Relaxed crystal structures

InGe2Te3 (Immm), relaxed in r2SCAN+rVV10:
{"group": "Immm", "cell": {"a": 4.255, "b": 5.987, "c": 12.907}, "sites": [["In", "2a", 0, 0, 0], ["Ge", "4i", 0, 0, 0.3335], ["Te", "2d", 0.5, 0, 0.5], ["Te", "4j", 0.5, 0, 0.1745]]}

Sn2Ge4Te7 (R-3m), relaxed in r2SCAN+rVV10:
{"group": "R-3m", "cell": {"a": 4.17, "c": 74.769}, "sites": [["Sn", "6c", 0, 0, 0.3068], ["Ge", "6c", 0, 0, 0.0781], ["Ge", "6c", 0, 0, 0.4608], ["Te", "3a", 0, 0, 0], ["Te", "6c", 0, 0, 0.1465], ["Te", "6c", 0, 0, 0.2353], ["Te", "6c", 0, 0, 0.3838]]}

AgGe3Te4 (Pm-3m), relaxed in r2SCAN+rVV10:
{"group": "Pm-3m", "cell": {"a": 5.9}, "sites": [["Ag", "1a", 0, 0, 0], ["Ge", "3c", 0, 0.5, 0.5], ["Te", "1b", 0.5, 0.5, 0.5], ["Te", "3d", 0.5, 0, 0]]}

AgGe2Te3 (P-3m1), relaxed in r2SCAN+rVV10:
{"group": "P-3m1", "cell": {"a": 4.143, "c": 10.196}, "sites": [["Ag", "1a", 0, 0, 0], ["Ge", "2d", "1/3", "2/3", 0.6711], ["Te", "2d", "1/3", "2/3", 0.1686], ["Te", "1b", 0, 0, 0.5]]}

GeTe (Fm-3m), relaxed in r2SCANh:
{"group": "Fm-3m", "cell": {"a": 5.964}, "sites": [["Ge", "4a", 0, 0, 0], ["Te", "4b", 0.5, 0.5, 0.5]]}
